Sr7CaNi2S12 (R32)

This crystal was modelled from Ca4NiO6 (R-3c; itself a constructed crystal) by replacing O by S, then replacing 87.5% of the Ca by Sr in an ordered pattern.

How was it computed?
HSE06: hybrid DFT (VASP), gave the structure
r2SCAN: meta-GGA DFT (VASP), relaxed for itself
PET-OMat-S: machine-learned potential, relaxed for itself

Computing times, on virtual CPUs of a shared Intel Xeon server
Method | k-points | One run
HSE06 (VASP) | 2×2×2 | 9.9 min on 16 CPUs
r2SCAN (VASP) | 3×3×3 | 5.6 min on 4 CPUs
B1WC (VASP) | 2×2×2 | 3.7 min on 16 CPUs
PET-OMat-S | n/a | under 1 s on 1 CPU
One run is the wall time to compute the 22-atom cell from scratch, at fixed geometry with those k-points, plus any analysis of its bands, orbitals and charges, which differs between methods. Semilocal runs correct the energies, forces and stresses of HSE06 (VASP) for a coarse k-mesh, and a single run's time leaves them out.

The properties listed below are for a state with no moment on Ni. The formation energy's elemental references include the S8 molecule. The HSE06 k-mesh is coarse, which can put its gap about 0.05 eV off.

Where are the atoms?
Trigonal, R32 (No. 155, hexagonal axes), with a = 11.336 Å, c = 13.831 Å
S 18f (0.0346, 0.1828, 0.1483), 18f (0.1843, 0.1502, 0.3456)
Ca 3a (0, 0, 0)
Sr 3b (0, 0, 1/2), 9d (0, 0.3850, 0), 9e (0, 0.6142, 1/2)
Ni 6c (0, 0, 0.2475)

What does the calculation predict?
Band gap (eV): HSE06 gives 1.14, r2SCAN gives 0.55
Formation energy (eV/atom): HSE06 gives −1.618, r2SCAN gives −1.756, PET-OMat-S gives −1.509
Volume per atom (Å³): HSE06 gives 23.32, r2SCAN gives 23.38, PET-OMat-S gives 23.51
Bulk modulus (GPa): PET-OMat-S gives 47
Harmonic-mean electron mass (m_e): HSE06 gives 0.644, r2SCAN gives 0.704

In HSE06 the gap is direct; the valence edge is mainly S p; the conduction edge is mainly Ni d and S p.

What is known of its stability?
At 0 K, PET-OMat-S finds no imaginary vibration at the zone centre. Its HSE06 energy of mixing from Ca4NiS6 and Sr4NiS6 in the R-3c structure is −10 meV/atom.